Relaxed surfaces of FeTaF64Sb7B7 (Pm)

Miller indices refer to the conventional cell with roughly a = 11.5 Å, b = 13.1 Å, c = 7.4 Å, beta = 112.7°. A slab's termination, or an adsorbate's site, needn't be the most stable one. Unless it was free, the lattice is the bulk crystal's, which may come from another functional.

A (100) slab (7 B, 64 F, 1 Fe, 7 Sb and 1 Ta atoms, net moment 5 μB), relaxed in r2SCAN+rVV10 with the first 31 atoms held:
80
Lattice="7.4022 0 0 0 13.0923 0 0 0 24.7035" pbc="T T F"
Ta 4.556 0 10.38
F 4.497 1.882 10.368
F 4.497 11.21 10.368
Fe 0.728 0 10.829
F 2.115 3.301 10.916
F 2.115 9.792 10.916
F 2.685 0 11.067
F 2.749 6.546 11.172
B 6.907 6.546 11.309
F 0.097 5.39 11.55
F 0.097 7.702 11.55
F 0.231 1.481 11.655
F 0.231 11.611 11.655
F 5.503 6.546 11.932
F 5.179 0 12.144
F 5.653 3.229 12.706
F 5.653 9.863 12.706
F 3.596 2.164 13.094
F 3.713 4.469 13.089
F 3.713 8.624 13.089
F 3.596 10.928 13.094
B 4.249 3.283 13.337
B 4.249 9.809 13.337
F 1.038 3.359 13.504
F 1.038 9.733 13.504
F 1.698 0 13.733
F 1.692 6.546 13.739
F 6.59 5.13 14.287
F 6.59 7.963 14.287
Sb 6.829 3.286 14.395
Sb 6.829 9.806 14.395
F 0.484 3.187 7.446
F 0.484 9.905 7.446
F 5.919 4.433 7.735
F 5.919 8.659 7.735
F 5.84 2.13 7.829
F 5.84 10.963 7.829
B 6.451 3.271 8.049
B 6.451 9.821 8.049
F 3.132 3.084 8.132
F 3.132 10.008 8.132
F 3.915 6.546 8.434
F 3.854 0 8.636
F 1.512 5.105 8.973
F 1.512 7.987 8.973
F 1.333 1.376 9.171
Sb 1.611 3.262 9.154
Sb 1.611 9.83 9.154
F 1.333 11.716 9.171
F 6.996 3.322 9.498
F 6.996 9.771 9.498
F 6.407 0 9.727
F 6.368 6.546 9.862
Sb 4.336 6.546 10.234
F 4.51 4.695 10.279
F 4.51 8.397 10.279
F 6.708 1.435 14.363
F 6.708 11.657 14.363
F 4.792 3.257 14.769
F 4.792 9.835 14.769
F 4.135 0 15.171
F 4.17 6.546 15.183
Sb 2.105 0 15.536
Sb 2.142 6.546 15.53
F 2.265 1.848 15.615
F 2.318 4.7 15.622
F 2.318 8.392 15.622
F 2.265 11.244 15.615
F 7.24 3.338 16.193
F 7.24 9.755 16.193
F 0.545 0 16.525
F 0.56 6.546 16.483
B 4.679 0 16.611
B 4.7 6.546 16.638
F 5.263 1.153 16.869
F 5.284 5.393 16.895
F 5.284 7.699 16.895
F 5.263 11.939 16.869
F 3.262 0 17.238
F 3.284 6.546 17.248

A (100) slab (7 B, 64 F, 1 Fe, 7 Sb and 1 Ta atoms, net moment 5 μB), relaxed in r2SCAN+rVV10 with the first 35 atoms held:
80
Lattice="7.4022 0 0 0 13.0923 0 0 0 24.896" pbc="T T F"
Sb 6.496 0 10.284
F 6.682 1.848 10.367
F 6.758 4.7 10.365
F 6.758 8.392 10.365
F 6.682 11.244 10.367
F 4.268 3.344 10.936
F 4.268 9.749 10.936
F 4.967 6.546 11.197
F 4.928 0 11.25
B 1.67 0 11.365
B 1.724 6.546 11.357
F 2.252 1.155 11.633
F 2.31 5.39 11.61
F 2.31 7.703 11.61
F 2.252 11.937 11.633
F 0.252 0 11.997
F 0.315 6.546 11.984
F 0.475 3.219 12.752
F 0.475 9.873 12.752
F 5.842 2.134 13.137
F 5.901 4.446 13.089
F 5.901 8.647 13.089
F 5.842 10.959 13.137
B 6.447 3.279 13.361
B 6.447 9.814 13.361
F 3.161 3.137 13.475
F 3.161 9.956 13.475
F 3.898 6.546 13.742
F 3.847 0 13.944
F 1.478 5.123 14.321
F 1.478 7.969 14.321
F 1.342 1.385 14.468
Sb 1.613 3.277 14.451
Sb 1.613 9.816 14.451
F 1.342 11.708 14.468
F 2.668 3.243 7.443
F 2.668 9.849 7.443
F 0.665 2.104 7.824
F 0.675 4.41 7.792
F 0.675 8.683 7.792
F 0.665 10.989 7.824
B 1.256 3.258 8.063
B 1.256 9.834 8.063
F 5.392 3.289 8.169
F 5.392 9.803 8.169
F 6.086 0 8.487
F 6.128 6.546 8.483
F 3.636 5.136 9.019
F 3.636 7.956 9.019
F 3.677 1.441 9.103
Sb 3.825 3.293 9.149
Sb 3.825 9.799 9.149
F 3.677 11.651 9.103
F 1.796 3.277 9.51
F 1.796 9.815 9.51
F 1.137 0 9.934
F 1.191 6.546 9.916
Sb 6.562 6.546 10.275
F 6.998 3.307 14.807
F 6.998 9.786 14.807
F 6.401 0 15.045
F 6.378 6.546 15.159
Sb 4.352 6.546 15.532
F 4.515 4.698 15.596
F 4.515 8.394 15.596
Ta 4.544 0 15.692
F 4.47 1.88 15.666
F 4.47 11.213 15.666
Fe 0.714 0 16.144
F 2.113 3.311 16.217
F 2.113 9.781 16.217
F 2.675 0 16.38
F 2.785 6.546 16.511
B 6.923 6.546 16.615
F 0.11 5.393 16.858
F 0.11 7.7 16.858
F 0.271 1.477 16.995
F 0.271 11.615 16.995
F 5.515 6.546 17.231
F 5.142 0 17.458

A (110) slab (14 B, 128 F, 2 Fe, 14 Sb and 2 Ta atoms, net moment 10 μB), relaxed in r2SCAN+rVV10 with the first 76 atoms held:
160
Lattice="7.4022 0 0 2.9831 16.8192 0 0 0 31.2268" pbc="T T F"
F 6.831 12.597 11.717
F 2.339 6.691 11.881
F 7.48 15.146 11.879
F 3.713 2.048 12.373
F 8.825 10.429 12.428
F 9.392 13.277 12.56
F 4.174 4.973 12.69
F 3.458 9.343 12.809
F 5.653 0.843 12.853
F 6.59 3.314 12.89
Sb 2.141 5.195 12.966
F 4.325 11.848 12.994
Ta 7.539 13.688 13.069
F 3.215 15.641 13.131
B 4.249 1.28 13.31
F 5.294 6.936 13.283
B 2.028 9.679 13.321
F 6.144 9.861 13.321
F 1.038 1.444 13.392
Fe 3.711 13.969 13.418
F 5.668 14.119 13.604
F 7.95 5.777 13.688
F 3.596 0.257 13.824
B 4.707 5.877 13.812
F 8.884 8.599 13.841
Sb 6.829 1.947 14.132
F 2.339 3.817 14.199
Sb 4.596 10.365 14.168
F 7.48 12.215 14.242
F 3.298 6.271 14.3
F 4.794 2.163 14.447
F 8.163 14.795 14.442
F 2.582 10.568 14.468
F 5.294 5.136 14.735
F 3.215 13.335 14.991
F 4.461 8.845 15.226
F 6.708 0.496 15.283
F 7.252 3.12 15.495
F 5.098 11.455 15.558
F 6.881 7.374 15.669
F 4.681 15.792 15.679
F 2.263 1.598 15.99
F 7.499 9.979 15.953
F 1.482 5.329 16.479
F 6.579 13.707 16.54
F 1.949 8.267 16.775
F 7.103 16.709 16.815
F 8.636 12.634 16.907
F 3.458 4.163 16.986
F 4.461 6.63 17.012
Sb 2.077 0.108 17.086
Sb 7.318 8.499 17.063
F 9.691 15.082 17.084
F 5.235 1.854 17.411
B 2.028 4.591 17.423
F 3.08 10.227 17.364
B 7.232 12.988 17.432
F 6.144 4.553 17.601
F 4.021 13.034 17.61
F 0.509 0.715 17.838
F 5.733 9.09 17.795
B 4.653 0.787 17.928
B 2.488 9.176 17.902
F 1.423 3.56 17.968
F 6.696 11.91 17.983
Sb 4.596 5.275 18.273
F 7.499 7.1 18.274
Sb 9.812 13.651 18.258
F 5.246 15.541 18.31
F 3.235 1.183 18.42
F 8.487 9.566 18.386
F 2.582 5.525 18.536
F 7.777 13.912 18.535
F 3.08 8.427 18.815
F 5.235 0.056 18.862
F 2.17 12.147 19.33
F 3.934 0.892 7.267
F 1.67 9.292 7.378
F 4.645 3.453 7.705
F 2.38 11.86 7.764
F 8.911 15.443 8.223
F 3.664 7.072 8.292
F 6.37 1.635 8.541
F 4.116 10.064 8.62
Sb 4.338 1.94 8.734
F 5.685 5.977 8.72
F 4.534 16.779 8.744
F 6.683 8.428 8.837
Sb 2.077 10.366 8.823
F 3.503 14.332 8.774
F 7.486 3.584 9.189
B 4.276 6.352 9.213
F 5.24 12.015 9.238
B 9.472 14.762 9.2
F 8.413 6.419 9.3
F 2.714 2.532 9.377
F 6.172 14.702 9.382
F 7.867 10.978 9.475
B 6.89 2.524 9.694
B 4.644 10.957 9.748
F 3.707 5.288 9.754
F 8.878 13.737 9.776
F 4.407 0.488 9.896
F 2.174 8.944 10.018
Sb 4.635 15.461 10.048
Sb 6.846 7.032 10.057
F 5.471 2.904 10.161
F 3.22 11.361 10.222
F 4.809 7.272 10.326
F 10.012 15.732 10.274
F 7.468 1.756 10.601
F 5.209 10.209 10.678
F 6.649 5.541 11.147
F 4.338 14.014 11.256
F 5.108 16.607 11.4
F 7.276 8.148 11.459
F 1.707 4.077 11.565
F 4.32 3.804 19.457
F 5.102 6.403 19.629
F 2.832 14.74 19.686
F 4.666 10.723 19.813
F 6.835 2.424 19.903
F 7.521 4.953 20.099
F 5.313 13.326 20.096
F 1.414 0.271 20.624
F 6.713 8.705 20.565
F 1.989 3.048 20.816
F 7.138 11.609 20.945
F 6.415 15.99 21.037
F 8.657 7.511 21.071
F 2.264 9.939 21.206
Sb 5.102 11.848 21.207
F 4.366 1.648 21.26
Ta 7.529 3.49 21.287
F 3.21 5.438 21.337
B 7.243 7.941 21.512
F 8.227 13.611 21.466
B 4.986 16.345 21.535
Fe 3.705 3.766 21.64
F 9.108 16.435 21.61
F 5.666 3.971 21.792
F 4.046 8.027 21.785
F 3.519 12.472 21.922
F 6.59 6.912 22.01
B 7.669 12.554 22.036
F 4.42 15.285 22.066
Sb 4.571 0.149 22.43
F 7.394 2.006 22.438
Sb 2.401 8.545 22.439
F 5.265 10.485 22.456
F 6.255 12.936 22.523
F 7.76 8.828 22.65
F 2.556 0.426 22.676
F 8.161 4.559 22.679
F 8.285 11.866 22.973
F 3.315 3.202 23.259
F 2.159 7.081 23.54
F 7.331 15.455 23.474
F 5.09 1.197 23.847
F 2.793 9.685 23.839

A (010) slab (7 B, 64 F, 1 Fe, 7 Sb and 1 Ta atoms, net moment 5 μB), relaxed in r2SCAN+rVV10 with the first 32 atoms held:
80
Lattice="7.4022 0 0 2.9831 10.5582 0 0 0 28.4249" pbc="T T F"
F 3.426 0.034 12.58
Ta 1.573 0.688 12.58
Fe 5.147 1.137 12.58
F 7.104 1.375 12.58
F 2.196 2.452 12.58
F 6.117 4.041 12.58
F 8.539 5.501 12.58
Sb 6.496 5.849 12.58
F 4.928 6.815 12.58
B 9.072 6.93 12.58
F 7.654 7.562 12.58
F 3.847 9.508 12.58
F 2.252 7.198 13.735
F 3.724 4.688 14.014
F 8.744 10.033 13.964
F 4.651 1.963 14.061
F 6.682 5.931 14.428
F 1.514 0.676 14.462
F 8.015 3.402 14.744
F 5.842 8.701 14.713
F 3.161 9.04 15.716
F 2.67 3.014 15.809
F 1.81 5.084 15.836
F 7.877 8.316 15.799
F 6.534 1.224 15.88
B 1.266 3.645 15.863
F 5.457 3.812 15.939
Sb 3.846 4.704 15.866
F 4.268 6.5 15.923
B 6.447 8.925 15.858
Sb 9.015 10.016 15.856
F 7.001 10.377 15.886
F 3.452 4.493 7.436
F 8.815 9.753 7.468
F 8.078 3.354 8.203
F 5.867 8.586 8.218
F 5.427 3.822 9.125
F 4.212 6.47 9.108
F 6.515 1.17 9.197
Sb 3.795 4.674 9.249
Sb 8.989 9.964 9.297
F 6.978 10.34 9.303
F 2.631 2.991 9.432
B 1.218 3.618 9.373
F 1.765 5.062 9.38
F 7.853 8.274 9.442
B 6.417 8.887 9.368
F 3.157 9.021 9.442
F 7.98 3.392 10.505
F 5.824 8.695 10.526
F 1.508 0.675 10.695
F 6.676 5.933 10.73
F 4.672 1.966 11.092
F 3.774 4.719 11.105
F 8.758 10.04 11.193
F 2.254 7.197 11.425
F 8.13 3.396 17.047
F 5.9 8.653 17.025
F 1.433 0.537 17.343
F 6.727 5.931 17.295
F 3.61 4.599 17.712
F 8.884 9.886 17.705
F 4.486 1.848 17.869
F 2.299 7.175 17.913
B 3.917 1.648 19.046
F 2.504 2.264 19.04
F 3.384 0.195 19.101
F 6.117 4.049 19.147
F 8.608 5.471 19.084
Sb 6.579 5.835 19.146
B 9.148 6.916 19.086
F 7.733 7.545 19.119
Sb 1.355 0.56 19.202
F 7.153 1.47 19.24
F 4.979 6.754 19.187
F 3.896 9.33 19.317
F 4.521 1.936 20.176
F 2.359 7.156 20.222
F 1.649 0.741 21.021
F 6.82 5.908 20.981

A (120) slab (14 B, 128 F, 2 Fe, 14 Sb and 2 Ta atoms, net moment 10 μB), relaxed in r2SCAN+rVV10 with the first 79 atoms held:
160
Lattice="7.4022 0 0 -1.4359 24.8458 0 0 0 29.2457" pbc="T T F"
Sb 6.829 7.804 11.918
Sb 2.41 20.213 11.94
F 0.231 4.523 12.007
F 4.794 8.111 12.143
F 0.375 20.552 12.115
F 3.596 6.106 12.186
F 3.08 16.686 12.229
F 6.409 2.103 12.25
F 1.949 14.642 12.322
F -0.706 18.48 12.257
Sb -0.084 14.957 12.517
Ta 4.556 2.659 12.595
Fe 0.728 3.041 12.831
F -0.151 9.361 12.816
F 2.832 21.71 12.936
F 2.685 3.243 12.957
F 1.482 11.771 13.014
F 5.733 15.756 13.012
F 1.342 0.898 13.132
F 4.461 13.176 13.087
B 2.488 15.872 13.084
F 4.406 24.218 13.067
F 1.084 16.401 13.412
F 2.17 19.149 13.449
F 5.179 4.159 13.524
F 6.708 6.815 13.484
F 2.263 8.089 13.787
F 5.322 20.51 13.787
F -0.961 23.319 13.787
F 3.458 10.839 13.879
B 2.028 11.388 14.149
F 0.097 14.037 14.122
F 1.725 23.977 14.098
F 4.497 1.658 14.188
F 3.08 15.467 14.194
B 5.012 23.805 14.158
F 6.144 11.41 14.33
F 1.698 5.509 14.361
F 4.675 17.937 14.365
F 0.231 2.962 14.525
Sb 4.596 12.314 14.725
Sb 0.177 24.733 14.731
F 7.001 0.178 14.947
F 2.582 12.636 14.89
F 5.235 8.801 15.043
F 1.423 10.594 15.004
F 0.874 21.204 15.03
F 4.465 22.959 15.007
F 4.12 6.75 15.131
F -0.245 19.155 15.12
Sb 2.077 7.045 15.314
Sb 5.124 19.456 15.306
F 5.098 13.827 15.635
F 2.115 1.375 15.682
F 0.509 7.866 15.823
F -0.706 16.29 15.788
F 3.531 20.244 15.795
F 3.596 3.826 15.864
F 6.708 5.303 15.922
B 4.653 7.964 15.884
F 2.17 17.656 15.857
B 0.288 20.38 15.879
F 3.235 8.501 16.217
F -1.121 20.913 16.21
F 0.042 23.649 16.232
F 4.325 11.331 16.342
F 4.516 0.113 16.543
F 5.653 2.935 16.565
F 0.078 12.615 16.553
F 1.234 15.311 16.64
B 4.249 3.442 16.943
F 2.263 6.142 16.928
B -0.17 15.876 16.926
F 4.021 16.058 16.95
F 5.322 18.564 16.926
F 5.235 7.583 17.007
F 0.874 19.985 16.995
F 1.038 3.544 17.096
F 2.462 22.407 17.136
F 5.865 2.616 7.495
F 1.442 4.062 7.451
F 2.411 11.509 8.169
F 5.356 23.99 8.202
F 0.476 1.768 8.363
B 6.445 2.312 8.631
F 3.173 2.395 8.748
F 1.715 8.952 8.707
F 4.654 21.44 8.701
Sb 1.608 3.287 9.121
F 6.991 3.601 9.303
F 5.871 1.548 9.538
F 5.316 12.192 9.534
F 0.813 24.64 9.534
F 4.181 10.145 9.571
F -0.306 22.592 9.612
Sb 2.151 10.463 9.676
Sb 5.054 22.938 9.701
F 2.111 4.845 9.957
F 0.544 11.264 10.104
F 3.443 23.734 10.11
F 3.716 7.306 10.222
F 6.603 8.669 10.284
F -0.802 19.68 10.287
F 2.27 21.153 10.341
B 4.698 11.372 10.354
B 0.219 23.812 10.37
F 3.276 11.904 10.64
F -1.204 24.349 10.683
F 1.366 2.366 10.775
F 4.489 3.633 10.979
F 0.119 15.985 10.985
F 1.242 18.802 11.005
F 5.655 6.335 11.081
F 2.266 9.56 11.297
F 5.151 22.007 11.308
B 4.249 6.903 11.362
F 1.021 7.056 11.369
B -0.166 19.31 11.382
F 3.983 19.389 11.441
F 5.242 10.961 11.487
F 0.789 23.426 11.498
F -0.537 13.442 11.564
F 3.854 1.174 11.684
F -0.546 10.155 17.211
Sb 6.826 4.334 17.505
Sb 2.408 16.773 17.487
F 3.208 13.499 17.564
F 0.072 0.87 17.693
F 4.794 4.69 17.669
F 0.374 17.092 17.696
F 3.709 2.62 17.824
F -0.825 15.087 17.75
F 4.963 23.644 17.847
F 1.985 11.065 17.863
Sb 2.933 23.923 18.083
Ta 0.119 11.633 18.16
Fe 3.701 12.02 18.398
F 2.854 18.333 18.375
F -0.138 5.825 18.505
F 5.663 12.264 18.478
B 6.929 0.058 18.587
F 1.4 8.401 18.571
F 1.336 24.695 18.595
F 4.368 9.902 18.738
F 5.523 0.556 18.941
F 6.56 3.284 19.014
F 0.781 13.1 19.106
F 2.263 15.801 19.051
F 3.429 7.489 19.282
B 1.999 7.966 19.659
F 6.118 8.08 19.709
F -0.047 10.63 19.745
F 3.169 23.023 19.682
F -1.271 24.544 19.676
F 3.322 12.012 20.117
Sb 4.563 8.847 20.32
F 1.448 7.111 20.486
F 2.552 9.179 20.471
F 5.065 10.276 21.358
F 4.353 7.695 21.752

A (001) slab (14 B, 128 F, 2 Fe, 14 Sb and 2 Ta atoms, net moment 10 μB), relaxed in r2SCAN+rVV10 with the first 57 atoms held:
160
Lattice="11.4457 0 0 0 13.0923 0 0 0 27.9777" pbc="T T F"
F 5.77 1.155 12.05
F 5.726 5.39 12.095
F 11.416 5.39 12.077
F 5.726 7.703 12.095
F 11.416 7.702 12.077
F 5.77 11.937 12.05
F 0.015 1.481 12.242
F 0.015 11.611 12.242
F 8.736 1.385 12.306
F 2.846 5.13 12.295
F 2.846 7.963 12.295
F 8.736 11.708 12.306
Fe 10.507 0 12.381
F 2.887 1.434 12.44
F 8.548 5.123 12.374
F 8.548 7.969 12.374
F 2.887 11.658 12.44
Sb 8.616 3.277 12.549
Sb 8.616 9.816 12.549
Sb 2.854 3.286 12.557
Sb 2.854 9.806 12.557
F 7.118 3.137 13.6
F 4.348 3.344 13.641
F 4.348 9.749 13.641
F 7.118 9.956 13.6
F 10.052 3.301 13.694
F 1.41 3.359 13.699
F 1.41 9.733 13.699
F 10.052 9.792 13.694
F 9.971 0 14.278
F 1.366 0 14.397
F 4.384 0 14.371
F 7.286 0 14.414
F 1.374 6.546 14.393
F 4.32 6.546 14.387
F 7.08 6.546 14.383
F 10.044 6.546 14.378
Sb 2.887 0 15.445
Sb 2.849 6.546 15.498
Sb 8.564 6.546 15.478
F 2.891 1.848 15.648
F 2.891 11.244 15.648
Ta 8.615 0 15.739
F 8.627 1.882 15.68
F 2.86 4.7 15.717
F 8.554 4.697 15.669
F 2.86 8.392 15.717
F 8.554 8.395 15.669
F 8.627 11.21 15.68
F 5.771 2.134 15.943
F 0.044 2.164 15.901
F 0.044 10.928 15.901
F 5.771 10.959 15.943
F 5.704 4.446 15.979
F 11.44 4.469 16.007
F 5.704 8.647 15.979
F 11.44 8.624 16.007
F 7.088 0 7.417
F 1.24 0 7.475
F 4.187 0 7.531
F 1.421 6.546 7.49
F 4.228 6.546 7.529
F 7.133 6.546 7.51
F 9.955 6.546 7.503
F 9.935 0 7.832
Sb 5.682 0 8.603
Sb 11.416 6.546 8.626
Sb 5.688 6.546 8.653
Ta 0.043 0 8.878
F 5.702 1.84 8.858
F 5.693 4.705 8.894
F 11.411 4.71 8.875
F 5.693 8.387 8.894
F 11.411 8.382 8.875
F 5.702 11.253 8.858
F 11.379 1.88 9.059
F 2.86 2.192 9.064
F 8.57 2.19 9.087
F 2.86 10.9 9.064
F 8.57 10.903 9.087
F 11.379 11.212 9.059
F 2.825 4.49 9.206
F 8.541 4.496 9.193
F 2.825 8.602 9.206
F 8.541 8.597 9.193
B 2.831 3.295 9.774
B 8.585 3.308 9.763
B 2.831 9.798 9.774
B 8.585 9.785 9.763
F 1.342 0 10.258
F 6.848 0 10.334
F 4.605 0 10.393
F 1.089 6.546 10.388
F 4.588 6.546 10.416
F 6.83 6.546 10.394
F 10.293 6.546 10.391
F 10.109 0 10.488
F 1.731 3.238 10.847
F 3.972 3.254 10.838
F 9.711 3.308 10.835
F 3.972 9.839 10.838
F 9.711 9.784 10.835
F 1.731 9.854 10.847
F 7.47 3.234 10.873
F 7.47 9.858 10.873
B 5.742 0 11.391
B 5.717 6.546 11.443
B 11.418 6.546 11.418
B 0.309 3.299 16.462
B 0.309 9.794 16.462
B 5.725 3.279 16.598
B 5.725 9.813 16.598
F 10.144 0 17.086
F 1.739 0 17.172
F 3.98 0 17.211
F 1.68 6.546 17.212
F 7.418 6.546 17.221
F 9.652 6.546 17.244
F 3.922 6.546 17.26
F 7.704 0 17.406
F 1.025 3.24 17.642
F 4.578 3.233 17.63
F 1.025 9.853 17.642
F 4.578 9.859 17.63
F 6.825 3.292 17.684
F 6.825 9.8 17.684
F 9.996 3.197 18.012
F 9.996 9.895 18.012
B 2.861 0 18.239
B 2.783 6.546 18.288
B 8.504 6.546 18.276
Fe 9.449 0 18.93
F 2.83 1.151 18.888
F 2.762 5.393 18.933
F 8.504 5.398 18.939
F 2.762 7.699 18.933
F 8.504 7.694 18.939
F 2.83 11.941 18.888
F 5.618 5.143 19.113
F 5.618 7.949 19.113
F 5.721 1.462 19.229
F 5.721 11.631 19.229
F 11.176 1.315 19.304
F 11.32 5.08 19.293
F 11.32 8.012 19.293
F 11.176 11.777 19.304
Sb 5.661 3.308 19.395
Sb 5.661 9.785 19.395
Sb 11.125 3.246 19.515
Sb 11.125 9.846 19.515
F 8.627 1.425 19.564
F 8.627 11.667 19.564
F 1.313 3.082 20.353
F 1.313 10.01 20.353
F 4.168 3.299 20.48
F 4.168 9.793 20.48
F 7.043 3.421 20.612
F 7.043 9.672 20.612
F 10.019 3.284 20.984
F 10.019 9.809 20.984

A (11-1) slab (14 B, 128 F, 2 Fe, 14 Sb and 2 Ta atoms, net moment 10 μB), relaxed in r2SCAN+rVV10 with the first 82 atoms held:
160
Lattice="10.9716 0 0 -2.0126 14.9047 0 0 0 30.5953" pbc="T T F"
F 9.559 8.466 11.982
F 7.857 4.344 12.423
F 1.242 11.816 12.387
F -0.952 13.403 12.368
F 5.402 5.933 12.467
F 7.539 10.385 12.6
F 5.603 11.692 12.615
F 3.016 2.899 12.66
F 1.084 4.216 12.659
B 7.123 11.633 12.724
B 2.623 4.156 12.769
F 10.145 0.285 12.921
F 3.627 7.827 12.961
F 1.063 9.239 13.186
F 7.543 1.791 13.253
F 7.416 7.445 13.425
Sb 1.118 0.034 13.505
F 2.954 0.053 13.518
Sb 5.572 7.456 13.524
F 7.539 12.415 13.704
F 3.441 13.561 13.707
F 3.016 4.93 13.765
F 9.932 6.006 13.764
F -0.775 10.966 13.949
F 5.556 3.466 14.038
Sb 7.398 3.491 13.991
Ta 1.09 10.866 14.133
F 2.957 10.809 14.238
F 0.956 1.701 14.304
F 5.524 9.137 14.31
F 9.362 3.182 14.559
B -0.63 6.815 14.719
B 3.852 14.276 14.736
F 0.918 6.725 14.826
F -1.01 8.07 14.808
F 5.384 14.189 14.84
F 5.48 0.626 14.909
F 7.543 5.034 15.017
F 1.063 12.545 14.985
F -1.413 13.976 14.98
F 5.152 6.535 15.064
F 3.374 2.646 15.545
F 7.898 10.12 15.505
F 0.956 4.2 15.664
F 3.153 8.315 15.722
F 5.524 11.657 15.681
F 9.545 1.2 15.783
F 7.61 2.51 15.793
B 9.142 2.452 15.9
F 0.964 9.929 15.855
F 3.627 13.501 16.048
F -0.827 6.131 16.101
F 7.524 7.574 16.316
F 3.011 0.095 16.363
Sb 1.118 5.777 16.63
F 2.954 5.755 16.621
F 7.416 13.319 16.621
Sb 5.572 13.229 16.665
F -1.01 11.818 16.847
F 9.545 3.231 16.888
F 5.48 4.276 16.895
Fe 2.493 9.281 17.047
Sb 2.9 1.794 17.11
Sb 7.395 9.273 17.062
F 3.153 10.918 17.138
F 1.057 1.762 17.168
F 5.552 9.212 17.173
F 1.061 7.566 17.301
F 7.415 0.04 17.37
F 9.358 8.963 17.631
F 4.853 1.478 17.691
B 5.864 5.103 17.855
F 5.453 6.355 17.896
B -0.63 12.575 17.853
F 7.397 5.063 17.984
F 0.918 12.533 17.987
F -1.04 13.816 18.014
F 3.011 3.344 18.131
F 7.524 10.821 18.083
F 0.6 5.061 18.239
F 5.152 12.437 18.275
F 1.061 9.999 18.625
F 3.334 2.064 7.549
F 7.764 9.635 7.575
B 3.815 2.797 8.532
B 8.31 10.334 8.538
F 5.347 2.661 8.591
F -1.132 10.118 8.563
F 3.486 4.071 8.664
F 8.062 11.62 8.708
F 1.324 5.929 9.209
F 5.774 13.421 9.188
F 0.781 11.964 9.308
F 5.435 0.151 9.447
F 9.926 7.633 9.432
F 3.609 2.068 9.874
F 8.123 9.595 9.897
F 1.072 3.395 10.138
F 5.542 10.898 10.084
F 7.407 1.767 10.287
F 0.932 9.303 10.319
Sb 5.562 1.727 10.423
Sb -0.904 9.211 10.387
F 10.001 0.292 10.583
F 3.45 7.705 10.634
Sb 0.889 5.12 10.809
F 10.017 5.054 10.799
F 3.502 12.531 10.829
Sb 5.356 12.606 10.788
F 0.897 14.384 10.75
Fe 0.481 12.681 10.877
F 5.482 3.443 11.126
F -0.972 11.018 11.053
F 2.837 4.882 11.427
F 7.33 12.372 11.364
B 10.34 1.061 11.599
B 3.844 8.505 11.612
F 3.441 9.766 11.649
F 0.916 1.044 11.741
F 9.906 2.295 11.732
F 5.378 8.467 11.721
F 5.445 14.191 11.75
F 0.938 6.722 11.755
F 5.124 0.917 12.019
F 3.232 8.417 18.565
F 9.851 0.942 18.689
F 9.517 6.95 18.812
F 3.085 0.805 18.903
F 7.486 2.578 18.881
F 7.601 8.284 18.853
F 3.001 14.384 18.892
B 4.628 0.735 19.028
B 9.125 8.202 18.974
F 5.636 4.428 19.217
F -0.835 11.781 19.156
F 3.103 5.9 19.414
F 7.492 13.304 19.506
Sb 7.58 4.17 19.849
F 9.424 4.18 19.833
Sb 1.113 11.523 19.778
F 2.945 11.637 19.781
F 5.019 1.487 20.032
F 9.54 8.949 19.971
F 1.195 7.557 20.073
F 7.533 0.028 20.336
Sb 9.378 0.092 20.26
Ta 3.047 7.482 20.446
F 4.922 7.595 20.434
F 7.43 5.892 20.511
F 0.905 13.202 20.547
F -1.649 14.683 20.813
F 2.912 9.276 21.032
F 0.531 10.593 21.248
F 9.484 1.649 21.261
F 7.08 3.369 21.435
F -1.53 12.619 21.925
F 2.905 6.68 22.098
B -1.858 13.881 22.125
F 7.576 14.018 22.057
F -1.39 14.569 23.141
